Relaxed structures from a DFT study of Mo at the (11-21)[1-100] symmetric tilt grain boundary in hcp Ru

They can include metastable forms and reference structures, such as a clean host or a free molecule. Learned potentials proposed many of the starting structures, and made any amorphous part.

A periodic cell (MoRu159), relaxed in r2SCAN with the first 28 atoms held:
160
Lattice="9.3673 0 0 -4.6836 8.9433 0 0 0 25.8807" pbc="T T T"
Ru 2.342 2.517 0
Ru 7.025 2.517 0
Ru 0 6.989 0
Ru 4.684 6.989 0
Ru 1.033 0.376 0.723
Ru 5.717 0.376 0.723
Ru -1.309 4.848 0.723
Ru 3.375 4.848 0.723
Ru 0.158 2.822 1.337
Ru 4.842 2.822 1.337
Ru -2.184 7.294 1.337
Ru 2.5 7.294 1.337
Ru 3.35 0.806 1.944
Ru 8.034 0.806 1.944
Ru 1.008 5.278 1.944
Ru 5.692 5.278 1.944
Ru 1.333 0.806 23.937
Ru 6.017 0.806 23.937
Ru -1.008 5.278 23.937
Ru 3.675 5.278 23.937
Ru -0.158 2.822 24.543
Ru 4.526 2.822 24.543
Ru -2.5 7.294 24.543
Ru 2.184 7.294 24.543
Ru 3.65 0.376 25.157
Ru 8.334 0.376 25.157
Ru 1.309 4.848 25.157
Ru 5.992 4.848 25.157
Ru 2.496 3.228 2.606
Ru 7.181 3.227 2.606
Ru 0.155 7.699 2.605
Ru 4.839 7.7 2.609
Ru 0.972 1.201 3.245
Ru 5.654 1.201 3.247
Ru -1.371 5.672 3.247
Ru 3.313 5.672 3.248
Ru 0.188 3.654 3.883
Ru 4.872 3.655 3.885
Ru -2.154 8.127 3.884
Ru 2.529 8.127 3.884
Ru 3.308 1.626 4.539
Ru 7.992 1.624 4.538
Ru 0.967 6.097 4.535
Ru 5.651 6.093 4.535
Ru 2.526 4.069 5.188
Ru 7.21 4.066 5.189
Ru 0.184 8.536 5.185
Ru 4.869 8.536 5.179
Ru 0.97 2.037 5.832
Ru 5.654 2.036 5.831
Ru -1.373 6.506 5.835
Ru 3.312 6.509 5.832
Ru 2.526 0.002 6.47
Ru 7.206 0.004 6.471
Ru 0.177 4.479 6.466
Ru 4.865 4.474 6.465
Ru 3.31 2.442 7.104
Ru 7.996 2.44 7.109
Ru 0.97 6.91 7.105
Ru 5.653 6.912 7.104
Ru 0.179 0.406 7.746
Ru 4.87 0.403 7.744
Ru -2.154 4.882 7.746
Ru 2.531 4.888 7.752
Ru 0.969 2.853 8.398
Ru 5.65 2.852 8.399
Ru -1.376 7.32 8.401
Ru 3.309 7.325 8.403
Ru 7.212 0.818 9.042
Ru 2.54 0.821 9.052
Ru 0.191 5.285 9.057
Ru 4.868 5.29 9.054
Ru -1.373 3.272 9.694
Ru 3.314 3.274 9.695
Ru -3.706 7.739 9.685
Ru 0.974 7.744 9.694
Mo 0.168 1.242 10.343
Ru 4.836 1.249 10.333
Ru -2.184 5.721 10.338
Ru 2.506 5.718 10.326
Ru 1.01 3.676 11.008
Ru 5.688 3.672 10.994
Ru -1.338 8.146 10.989
Ru 3.34 8.139 10.998
Ru 2.519 1.655 11.598
Ru 7.156 1.662 11.617
Ru 0.146 6.133 11.603
Ru 4.846 6.139 11.598
Ru -1.304 4.098 12.218
Ru 3.386 4.109 12.228
Ru -3.632 8.569 12.244
Ru 1.032 8.569 12.225
Ru 4.692 1.957 12.947
Ru -2.33 6.412 12.935
Ru -0.036 1.962 12.975
Ru 2.322 6.425 12.953
Ru 1.305 4.087 13.665
Ru 5.992 4.095 13.666
Ru -1.044 8.563 13.66
Ru 3.647 8.558 13.663
Ru 2.167 1.633 14.272
Ru 6.874 1.646 14.275
Ru -0.156 6.116 14.281
Ru 4.516 6.109 14.278
Ru -1.01 3.665 14.897
Ru 3.671 3.651 14.886
Ru -3.353 8.126 14.896
Ru 1.333 8.134 14.89
Ru 2.185 5.707 15.548
Ru -0.16 1.233 15.559
Ru 4.517 1.235 15.555
Ru -2.503 5.707 15.554
Ru 1.368 3.264 16.19
Ru 6.05 3.263 16.189
Ru -0.975 7.735 16.189
Ru 3.707 7.735 16.191
Ru 2.154 0.812 16.829
Ru 6.832 0.811 16.832
Ru -0.191 5.285 16.833
Ru 4.492 5.283 16.828
Ru -0.971 2.843 17.483
Ru 3.713 2.843 17.483
Ru -3.312 7.315 17.483
Ru 1.372 7.314 17.481
Ru -0.189 0.401 18.133
Ru 4.496 0.401 18.131
Ru -2.529 4.873 18.131
Ru 2.155 4.872 18.132
Ru 1.37 2.433 18.776
Ru 6.053 2.435 18.777
Ru -0.973 6.906 18.776
Ru 3.712 6.905 18.776
Ru -0.184 4.466 19.413
Ru 4.5 4.466 19.412
Ru -2.526 8.938 19.413
Ru 2.158 8.938 19.412
Ru -0.973 2.031 20.049
Ru 3.711 2.031 20.049
Ru -3.314 6.502 20.049
Ru 1.369 6.502 20.048
Ru 2.155 4.062 20.694
Ru 6.839 4.062 20.694
Ru -0.187 8.534 20.693
Ru 4.497 8.533 20.694
Ru 1.373 1.621 21.343
Ru 6.057 1.62 21.343
Ru -0.968 6.092 21.343
Ru 3.715 6.092 21.343
Ru -0.19 3.651 21.995
Ru 4.494 3.651 21.995
Ru -2.531 8.123 21.995
Ru 2.152 8.122 21.995
Ru 3.711 1.199 22.634
Ru 8.395 1.199 22.634
Ru 1.369 5.67 22.634
Ru 6.053 5.671 22.634
Ru 2.185 3.226 23.274
Ru 6.868 3.225 23.274
Ru -0.157 7.697 23.274
Ru 4.527 7.697 23.274

A slab (MoRu159, net moment 2.3 μB), relaxed in r2SCAN with the first 28 atoms held:
160
Lattice="9.3673 0 0 -4.6836 8.9433 0 0 0 37.85" pbc="T T F"
Ru 1.324 0.808 16.659
Ru 6.008 0.808 16.659
Ru -1.018 5.279 16.659
Ru 3.666 5.279 16.659
Ru -0.171 2.824 17.26
Ru 4.512 2.824 17.26
Ru -2.513 7.295 17.26
Ru 2.17 7.295 17.26
Ru 3.639 0.375 17.881
Ru 8.323 0.375 17.881
Ru 1.298 4.847 17.881
Ru 5.981 4.847 17.881
Ru 2.342 2.521 18.608
Ru 7.025 2.521 18.608
Ru 0 6.993 18.608
Ru 4.683 6.993 18.608
Ru 1.017 0.392 19.326
Ru 5.701 0.392 19.326
Ru -1.324 4.863 19.326
Ru 3.359 4.863 19.326
Ru 0.151 2.844 19.934
Ru 4.834 2.844 19.934
Ru -2.191 7.316 19.934
Ru 2.492 7.316 19.934
Ru 3.34 0.829 20.549
Ru 8.024 0.829 20.549
Ru 0.998 5.301 20.549
Ru 5.682 5.301 20.549
Ru 1.373 4.048 6.498
Ru 6.056 4.047 6.498
Ru -0.969 8.519 6.498
Ru 3.716 8.52 6.498
Ru 2.156 1.637 7.054
Ru 6.84 1.637 7.053
Ru -0.186 6.108 7.054
Ru 4.497 6.109 7.053
Ru -0.954 3.683 7.613
Ru 3.73 3.683 7.613
Ru -3.296 8.154 7.612
Ru 1.388 8.154 7.613
Ru -0.179 1.22 8.224
Ru 4.505 1.22 8.223
Ru -2.521 5.691 8.223
Ru 2.163 5.691 8.224
Ru 1.352 3.259 8.922
Ru 6.036 3.259 8.922
Ru -0.989 7.731 8.922
Ru 3.694 7.731 8.922
Ru 2.14 0.817 9.546
Ru 6.824 0.817 9.546
Ru -0.202 5.289 9.546
Ru 4.482 5.289 9.546
Ru -0.976 2.84 10.2
Ru 3.708 2.84 10.2
Ru -3.318 7.312 10.2
Ru 1.366 7.312 10.2
Ru -0.197 0.406 10.841
Ru 4.486 0.407 10.841
Ru -2.539 4.878 10.841
Ru 2.144 4.878 10.841
Ru 1.364 2.434 11.5
Ru 6.047 2.434 11.5
Ru -0.978 6.905 11.5
Ru 3.705 6.905 11.5
Ru -0.194 4.467 12.13
Ru 4.49 4.467 12.13
Ru -2.536 8.939 12.13
Ru 2.148 8.939 12.13
Ru -0.981 2.031 12.767
Ru 3.703 2.031 12.767
Ru -3.323 6.503 12.766
Ru 1.361 6.503 12.766
Ru 2.146 4.063 13.412
Ru 6.83 4.063 13.412
Ru -0.196 8.534 13.412
Ru 4.488 8.534 13.412
Ru 1.364 1.619 14.065
Ru 6.048 1.62 14.065
Ru -0.978 6.091 14.065
Ru 3.706 6.091 14.065
Ru -0.199 3.651 14.716
Ru 4.484 3.651 14.716
Ru -2.541 8.122 14.716
Ru 2.142 8.122 14.716
Ru 3.701 1.198 15.354
Ru 8.385 1.198 15.355
Ru 1.359 5.67 15.355
Ru 6.043 5.67 15.354
Ru 2.177 3.227 15.995
Ru 6.861 3.227 15.995
Ru -0.164 7.698 15.995
Ru 4.519 7.698 15.995
Ru 2.49 3.248 21.213
Ru 7.173 3.248 21.212
Ru 0.148 7.719 21.212
Ru 4.832 7.72 21.213
Ru 5.645 1.221 21.849
Ru 0.96 1.223 21.854
Ru -1.38 5.693 21.85
Ru 3.304 5.692 21.851
Ru 0.176 3.672 22.485
Ru 4.861 3.672 22.486
Ru -2.165 8.143 22.488
Ru 2.519 8.143 22.487
Ru 3.299 1.64 23.141
Ru 7.982 1.64 23.141
Ru 0.957 6.111 23.141
Ru 5.641 6.112 23.142
Ru 2.517 4.081 23.79
Ru 7.201 4.082 23.791
Ru 0.176 8.553 23.787
Ru 4.858 8.551 23.788
Ru 0.957 2.05 24.428
Ru 5.641 2.052 24.433
Ru -1.384 6.526 24.436
Ru 3.299 6.524 24.438
Ru 2.514 0.022 25.075
Ru 7.199 0.019 25.078
Ru 0.173 4.49 25.079
Ru 4.855 4.492 25.077
Ru 3.3 2.456 25.719
Ru 7.981 2.456 25.719
Ru 0.962 6.931 25.714
Ru 5.642 6.926 25.717
Ru 0.176 0.425 26.353
Ru 4.859 0.422 26.352
Ru -2.163 4.896 26.352
Ru 2.517 4.891 26.358
Ru 0.963 2.867 27.007
Ru 5.638 2.862 27.008
Ru -1.388 7.344 27.01
Ru 3.296 7.343 27.005
Ru 7.203 0.825 27.649
Ru 0.173 5.303 27.648
Ru 4.858 5.301 27.647
Ru 2.518 0.832 27.652
Ru -1.397 3.276 28.31
Ru 3.285 3.271 28.304
Ru -3.728 7.744 28.304
Ru 0.953 7.74 28.307
Ru 4.843 1.248 28.926
Ru 0.16 1.255 28.925
Ru -2.179 5.714 28.93
Ru 2.519 5.728 28.929
Ru 5.657 3.678 29.608
Ru -1.375 8.152 29.612
Ru 3.313 8.152 29.639
Mo 0.954 3.677 29.706
Ru 7.224 1.663 30.232
Ru 0.193 6.159 30.247
Ru 4.884 6.152 30.237
Ru 2.549 1.65 30.252
Ru -1.396 4.081 30.821
Ru 3.342 4.08 30.811
Ru -3.722 8.586 30.79
Ru 0.967 8.59 30.793
Ru 0.17 2.042 31.383
Ru 4.883 2.052 31.369
Ru -2.166 6.516 31.354
Ru 2.503 6.478 31.353

A slab (MoRu159, net moment 2.8 μB), relaxed in r2SCAN with the first 28 atoms held:
160
Lattice="9.3673 0 0 -4.6836 8.9433 0 0 0 37.85" pbc="T T F"
Ru 1.324 0.808 16.659
Ru 6.008 0.808 16.659
Ru -1.018 5.279 16.659
Ru 3.666 5.279 16.659
Ru -0.171 2.824 17.26
Ru 4.512 2.824 17.26
Ru -2.513 7.295 17.26
Ru 2.17 7.295 17.26
Ru 3.639 0.375 17.881
Ru 8.323 0.375 17.881
Ru 1.298 4.847 17.881
Ru 5.981 4.847 17.881
Ru 2.342 2.521 18.608
Ru 7.025 2.521 18.608
Ru 0 6.993 18.608
Ru 4.683 6.993 18.608
Ru 1.017 0.392 19.326
Ru 5.701 0.392 19.326
Ru -1.324 4.863 19.326
Ru 3.359 4.863 19.326
Ru 0.151 2.844 19.934
Ru 4.834 2.844 19.934
Ru -2.191 7.316 19.934
Ru 2.492 7.316 19.934
Ru 3.34 0.829 20.549
Ru 8.024 0.829 20.549
Ru 0.998 5.301 20.549
Ru 5.682 5.301 20.549
Ru 1.373 4.047 6.498
Ru 6.056 4.047 6.498
Ru -0.969 8.518 6.498
Ru 3.716 8.52 6.498
Ru 2.156 1.637 7.053
Ru 6.84 1.637 7.053
Ru -0.186 6.108 7.053
Ru 4.497 6.109 7.053
Ru -0.954 3.683 7.613
Ru 3.73 3.683 7.612
Ru -3.296 8.154 7.612
Ru 1.388 8.154 7.612
Ru -0.179 1.22 8.224
Ru 4.504 1.22 8.223
Ru -2.521 5.691 8.223
Ru 2.163 5.691 8.224
Ru 1.352 3.259 8.922
Ru 6.036 3.259 8.922
Ru -0.989 7.731 8.922
Ru 3.694 7.731 8.922
Ru 2.14 0.817 9.546
Ru 6.824 0.817 9.546
Ru -0.202 5.289 9.546
Ru 4.482 5.289 9.546
Ru -0.976 2.84 10.2
Ru 3.708 2.84 10.2
Ru -3.318 7.312 10.2
Ru 1.366 7.312 10.2
Ru -0.197 0.406 10.84
Ru 4.486 0.406 10.841
Ru -2.539 4.878 10.841
Ru 2.144 4.878 10.84
Ru 1.363 2.434 11.5
Ru 6.047 2.434 11.5
Ru -0.978 6.905 11.5
Ru 3.705 6.905 11.5
Ru -0.194 4.467 12.13
Ru 4.49 4.467 12.13
Ru -2.536 8.939 12.13
Ru 2.148 8.939 12.13
Ru -0.981 2.031 12.766
Ru 3.703 2.031 12.766
Ru -3.323 6.503 12.766
Ru 1.361 6.503 12.766
Ru 2.146 4.063 13.412
Ru 6.83 4.063 13.412
Ru -0.196 8.534 13.412
Ru 4.488 8.534 13.412
Ru 1.364 1.619 14.065
Ru 6.048 1.619 14.065
Ru -0.978 6.091 14.065
Ru 3.706 6.091 14.066
Ru -0.199 3.651 14.715
Ru 4.484 3.65 14.716
Ru -2.541 8.122 14.716
Ru 2.142 8.122 14.716
Ru 3.701 1.198 15.355
Ru 8.384 1.198 15.355
Ru 1.359 5.67 15.355
Ru 6.043 5.67 15.354
Ru 2.178 3.226 15.995
Ru 6.861 3.226 15.995
Ru -0.164 7.698 15.995
Ru 4.519 7.698 15.995
Ru 2.49 3.248 21.213
Ru 7.174 3.247 21.212
Ru 0.148 7.719 21.212
Ru 4.831 7.719 21.212
Ru 0.962 1.222 21.851
Ru 5.646 1.222 21.85
Ru -1.38 5.694 21.85
Ru 3.303 5.692 21.85
Ru 0.177 3.671 22.488
Ru 4.861 3.672 22.487
Ru -2.163 8.145 22.49
Ru 2.519 8.143 22.486
Ru 3.3 1.641 23.14
Ru 7.982 1.64 23.141
Ru 0.957 6.111 23.142
Ru 5.64 6.111 23.143
Ru 2.517 4.08 23.789
Ru 7.2 4.081 23.789
Ru 0.175 8.553 23.789
Ru 4.858 8.552 23.788
Ru 0.957 2.052 24.436
Ru 5.64 2.054 24.437
Ru -1.383 6.52 24.435
Ru 3.299 6.526 24.432
Ru 2.517 0.016 25.066
Ru 7.197 0.019 25.074
Ru 0.173 4.492 25.078
Ru 4.855 4.493 25.078
Ru 3.3 2.455 25.72
Ru 7.985 2.456 25.714
Ru 0.957 6.926 25.72
Ru 5.642 6.929 25.714
Ru 0.176 0.424 26.354
Ru 4.862 0.423 26.355
Ru -2.164 4.893 26.352
Ru 2.515 4.898 26.352
Ru 0.955 2.866 27.015
Ru 5.64 2.872 27.008
Ru -1.386 7.34 27.008
Ru 3.297 7.335 27.009
Ru 2.507 0.831 27.645
Ru 7.206 0.824 27.649
Ru 0.179 5.3 27.653
Ru 4.863 5.317 27.652
Ru -1.389 3.279 28.303
Ru 3.293 3.264 28.313
Ru 0.952 7.749 28.306
Ru -3.729 7.751 28.303
Ru 0.159 1.243 28.918
Ru 4.874 1.254 28.925
Ru -2.186 5.71 28.926
Ru 2.503 5.708 28.933
Ru 0.969 3.673 29.637
Ru 5.654 3.674 29.631
Ru -1.372 8.161 29.622
Ru 3.306 8.153 29.619
Ru 7.233 1.672 30.233
Ru 0.196 6.146 30.246
Ru 4.892 6.153 30.222
Mo 2.583 1.666 30.277
Ru -1.374 4.106 30.793
Ru 3.337 4.109 30.816
Ru -3.736 8.578 30.81
Ru 0.959 8.572 30.798
Ru 0.176 2.003 31.381
Ru 4.852 2.041 31.379
Ru -2.155 6.528 31.351
Ru 2.521 6.52 31.355

A slab (MoRu159, net moment 4 μB), relaxed in r2SCAN with the first 28 atoms held:
160
Lattice="9.3673 0 0 -4.6836 8.9433 0 0 0 37.85" pbc="T T F"
Ru 1.324 0.808 16.659
Ru 6.008 0.808 16.659
Ru -1.018 5.279 16.659
Ru 3.666 5.279 16.659
Ru -0.171 2.824 17.26
Ru 4.512 2.824 17.26
Ru -2.513 7.295 17.26
Ru 2.17 7.295 17.26
Ru 3.639 0.375 17.881
Ru 8.323 0.375 17.881
Ru 1.298 4.847 17.881
Ru 5.981 4.847 17.881
Ru 2.342 2.521 18.608
Ru 7.025 2.521 18.608
Ru 0 6.993 18.608
Ru 4.683 6.993 18.608
Ru 1.017 0.392 19.326
Ru 5.701 0.392 19.326
Ru -1.324 4.863 19.326
Ru 3.359 4.863 19.326
Ru 0.151 2.844 19.934
Ru 4.834 2.844 19.934
Ru -2.191 7.316 19.934
Ru 2.492 7.316 19.934
Ru 3.34 0.829 20.549
Ru 8.024 0.829 20.549
Ru 0.998 5.301 20.549
Ru 5.682 5.301 20.549
Ru 1.373 4.048 6.498
Ru 6.056 4.047 6.498
Ru -0.969 8.518 6.498
Ru 3.716 8.52 6.498
Ru 2.156 1.637 7.053
Ru 6.84 1.637 7.053
Ru -0.186 6.109 7.053
Ru 4.497 6.109 7.054
Ru -0.954 3.683 7.613
Ru 3.73 3.683 7.612
Ru -3.296 8.154 7.612
Ru 1.388 8.154 7.613
Ru -0.179 1.22 8.224
Ru 4.504 1.22 8.223
Ru -2.521 5.691 8.223
Ru 2.163 5.691 8.224
Ru 1.352 3.259 8.922
Ru 6.036 3.259 8.922
Ru -0.989 7.731 8.922
Ru 3.694 7.731 8.922
Ru 2.14 0.817 9.546
Ru 6.824 0.817 9.546
Ru -0.201 5.289 9.546
Ru 4.482 5.289 9.546
Ru -0.976 2.84 10.2
Ru 3.708 2.84 10.2
Ru -3.318 7.312 10.2
Ru 1.366 7.312 10.2
Ru -0.197 0.406 10.841
Ru 4.486 0.407 10.841
Ru -2.539 4.878 10.841
Ru 2.144 4.878 10.841
Ru 1.364 2.434 11.5
Ru 6.047 2.434 11.5
Ru -0.978 6.905 11.5
Ru 3.705 6.905 11.5
Ru -0.194 4.467 12.13
Ru 4.49 4.467 12.13
Ru -2.536 8.939 12.13
Ru 2.148 8.939 12.131
Ru -0.981 2.031 12.766
Ru 3.703 2.031 12.766
Ru -3.323 6.503 12.767
Ru 1.361 6.503 12.766
Ru 2.146 4.063 13.412
Ru 6.83 4.063 13.412
Ru -0.196 8.534 13.412
Ru 4.488 8.534 13.412
Ru 1.364 1.619 14.065
Ru 6.048 1.62 14.065
Ru -0.978 6.091 14.065
Ru 3.706 6.091 14.066
Ru -0.199 3.651 14.716
Ru 4.484 3.651 14.715
Ru -2.541 8.122 14.716
Ru 2.142 8.122 14.716
Ru 3.701 1.198 15.355
Ru 8.385 1.198 15.355
Ru 1.359 5.67 15.355
Ru 6.043 5.67 15.354
Ru 2.178 3.227 15.995
Ru 6.861 3.226 15.995
Ru -0.164 7.698 15.995
Ru 4.52 7.698 15.996
Ru 2.489 3.248 21.213
Ru 7.174 3.247 21.213
Ru 0.148 7.719 21.212
Ru 4.832 7.72 21.215
Ru 0.962 1.221 21.849
Ru 5.645 1.221 21.849
Ru -1.38 5.693 21.85
Ru 3.304 5.692 21.85
Ru 0.177 3.671 22.486
Ru 4.861 3.671 22.487
Ru -2.165 8.143 22.487
Ru 2.519 8.143 22.486
Ru 3.298 1.641 23.144
Ru 7.981 1.64 23.144
Ru 0.957 6.112 23.139
Ru 5.641 6.109 23.139
Ru 2.518 4.083 23.79
Ru 7.201 4.081 23.79
Ru 0.175 8.55 23.787
Ru 4.861 8.55 23.786
Ru 0.959 2.054 24.435
Ru 5.641 2.052 24.433
Ru -1.385 6.524 24.439
Ru 3.299 6.525 24.435
Ru 2.518 0.019 25.081
Ru 7.195 0.021 25.081
Ru 0.169 4.497 25.074
Ru 4.855 4.491 25.075
Ru 3.298 2.455 25.718
Ru 7.986 2.455 25.72
Ru 0.959 6.924 25.715
Ru 5.643 6.926 25.716
Ru 0.168 0.417 26.34
Ru 4.861 0.416 26.345
Ru -2.163 4.895 26.349
Ru 2.522 4.899 26.354
Ru 0.958 2.866 27.009
Ru 5.638 2.866 27.006
Ru -1.388 7.335 27.013
Ru 3.296 7.341 27.013
Ru 7.202 0.828 27.648
Ru 2.53 0.828 27.66
Ru 0.177 5.292 27.655
Ru 4.859 5.298 27.65
Ru -1.397 3.274 28.309
Ru 3.294 3.275 28.31
Ru -3.734 7.747 28.304
Ru 0.956 7.75 28.307
Mo 0.17 1.243 28.941
Ru 4.851 1.25 28.929
Ru -2.175 5.722 28.932
Ru 2.51 5.714 28.925
Ru 0.978 3.692 29.644
Ru 5.658 3.687 29.622
Ru -1.364 8.149 29.631
Ru 3.3 8.138 29.625
Ru 0.203 6.154 30.239
Ru 4.881 6.153 30.228
Ru 2.549 1.668 30.257
Ru 7.222 1.683 30.27
Ru -1.375 4.094 30.793
Ru 3.314 4.097 30.803
Ru -3.706 8.57 30.813
Ru 0.969 8.573 30.802
Ru 0.174 2.035 31.366
Ru 4.871 2.048 31.351
Ru -2.165 6.489 31.362
Ru 2.509 6.484 31.363

A slab (MoRu159, net moment 0.8 μB), relaxed in r2SCAN with the first 28 atoms held:
160
Lattice="9.3673 0 0 -4.6836 8.9433 0 0 0 37.85" pbc="T T F"
Ru 1.324 0.808 16.659
Ru 6.008 0.808 16.659
Ru -1.018 5.279 16.659
Ru 3.666 5.279 16.659
Ru -0.171 2.824 17.26
Ru 4.512 2.824 17.26
Ru -2.513 7.295 17.26
Ru 2.17 7.295 17.26
Ru 3.639 0.375 17.881
Ru 8.323 0.375 17.881
Ru 1.298 4.847 17.881
Ru 5.981 4.847 17.881
Ru 2.342 2.521 18.608
Ru 7.025 2.521 18.608
Ru 0 6.993 18.608
Ru 4.683 6.993 18.608
Ru 1.017 0.392 19.326
Ru 5.701 0.392 19.326
Ru -1.324 4.863 19.326
Ru 3.359 4.863 19.326
Ru 0.151 2.844 19.934
Ru 4.834 2.844 19.934
Ru -2.191 7.316 19.934
Ru 2.492 7.316 19.934
Ru 3.34 0.829 20.549
Ru 8.024 0.829 20.549
Ru 0.998 5.301 20.549
Ru 5.682 5.301 20.549
Ru 1.372 4.048 6.491
Ru 6.055 4.048 6.491
Ru -0.971 8.52 6.491
Ru 3.713 8.52 6.491
Ru 2.156 1.632 7.057
Ru 6.84 1.632 7.057
Ru -0.186 6.103 7.057
Ru 4.498 6.104 7.057
Ru -0.954 3.68 7.615
Ru 3.73 3.68 7.615
Ru -3.295 8.152 7.615
Ru 1.388 8.152 7.615
Ru -0.177 1.22 8.223
Ru 4.507 1.22 8.223
Ru -2.519 5.691 8.222
Ru 2.165 5.691 8.223
Ru 1.351 3.26 8.921
Ru 6.035 3.26 8.921
Ru -0.991 7.732 8.921
Ru 3.693 7.732 8.921
Ru 2.14 0.818 9.547
Ru 6.823 0.818 9.547
Ru -0.202 5.289 9.547
Ru 4.481 5.289 9.547
Ru -0.976 2.84 10.2
Ru 3.708 2.84 10.2
Ru -3.318 7.312 10.2
Ru 1.366 7.312 10.2
Ru -0.197 0.406 10.841
Ru 4.487 0.406 10.841
Ru -2.538 4.878 10.841
Ru 2.145 4.878 10.841
Ru 1.364 2.434 11.499
Ru 6.047 2.434 11.499
Ru -0.978 6.906 11.499
Ru 3.706 6.906 11.499
Ru -0.194 4.467 12.131
Ru 4.49 4.467 12.131
Ru -2.536 8.939 12.131
Ru 2.148 8.939 12.131
Ru -0.981 2.031 12.766
Ru 3.703 2.031 12.767
Ru -3.322 6.503 12.766
Ru 1.361 6.503 12.766
Ru 2.146 4.063 13.412
Ru 6.83 4.063 13.412
Ru -0.196 8.534 13.412
Ru 4.488 8.534 13.412
Ru 1.364 1.62 14.065
Ru 6.048 1.62 14.065
Ru -0.978 6.091 14.065
Ru 3.706 6.091 14.065
Ru -0.199 3.651 14.716
Ru 4.484 3.651 14.716
Ru -2.541 8.122 14.716
Ru 2.143 8.122 14.716
Ru 3.701 1.198 15.354
Ru 8.385 1.198 15.354
Ru 1.359 5.67 15.354
Ru 6.043 5.67 15.354
Ru 2.177 3.227 15.995
Ru 6.861 3.227 15.995
Ru -0.164 7.698 15.995
Ru 4.519 7.698 15.995
Ru 2.49 3.248 21.213
Ru 7.173 3.248 21.212
Ru 0.148 7.719 21.212
Ru 4.832 7.72 21.213
Ru 5.645 1.221 21.849
Ru 0.96 1.223 21.854
Ru -1.38 5.693 21.85
Ru 3.304 5.692 21.85
Ru 0.176 3.673 22.485
Ru 4.861 3.672 22.486
Ru -2.165 8.143 22.488
Ru 2.519 8.143 22.487
Ru 3.299 1.64 23.141
Ru 7.982 1.64 23.141
Ru 0.957 6.111 23.141
Ru 5.64 6.112 23.142
Ru 2.517 4.081 23.79
Ru 7.202 4.082 23.791
Ru 0.176 8.553 23.787
Ru 4.858 8.551 23.788
Ru 0.957 2.05 24.428
Ru 5.641 2.052 24.433
Ru -1.384 6.526 24.436
Ru 3.299 6.524 24.438
Ru 2.514 0.022 25.075
Ru 7.199 0.019 25.078
Ru 0.172 4.49 25.079
Ru 4.855 4.492 25.077
Ru 3.3 2.456 25.719
Ru 7.981 2.456 25.719
Ru 0.961 6.931 25.713
Ru 5.642 6.926 25.716
Ru 0.176 0.425 26.353
Ru 4.86 0.422 26.352
Ru -2.163 4.896 26.352
Ru 2.517 4.891 26.358
Ru 0.963 2.867 27.007
Ru 5.639 2.861 27.008
Ru -1.388 7.344 27.011
Ru 3.297 7.343 27.005
Ru 7.204 0.825 27.65
Ru 0.174 5.304 27.648
Ru 4.859 5.301 27.647
Ru 2.519 0.832 27.652
Ru -1.396 3.277 28.309
Ru 3.284 3.272 28.303
Ru -3.728 7.745 28.304
Ru 0.953 7.741 28.306
Ru 4.842 1.248 28.926
Ru 0.16 1.256 28.925
Ru -2.181 5.714 28.931
Ru 2.518 5.729 28.929
Ru 5.657 3.678 29.61
Ru -1.375 8.152 29.614
Ru 3.314 8.151 29.642
Mo 0.955 3.677 29.707
Ru 7.223 1.661 30.232
Ru 0.194 6.159 30.244
Ru 4.886 6.15 30.234
Ru 2.552 1.65 30.251
Ru -1.396 4.08 30.82
Ru 3.343 4.08 30.81
Ru -3.721 8.585 30.789
Ru 0.968 8.589 30.792
Ru 0.172 2.041 31.384
Ru 4.883 2.05 31.369
Ru -2.166 6.513 31.354
Ru 2.502 6.475 31.352
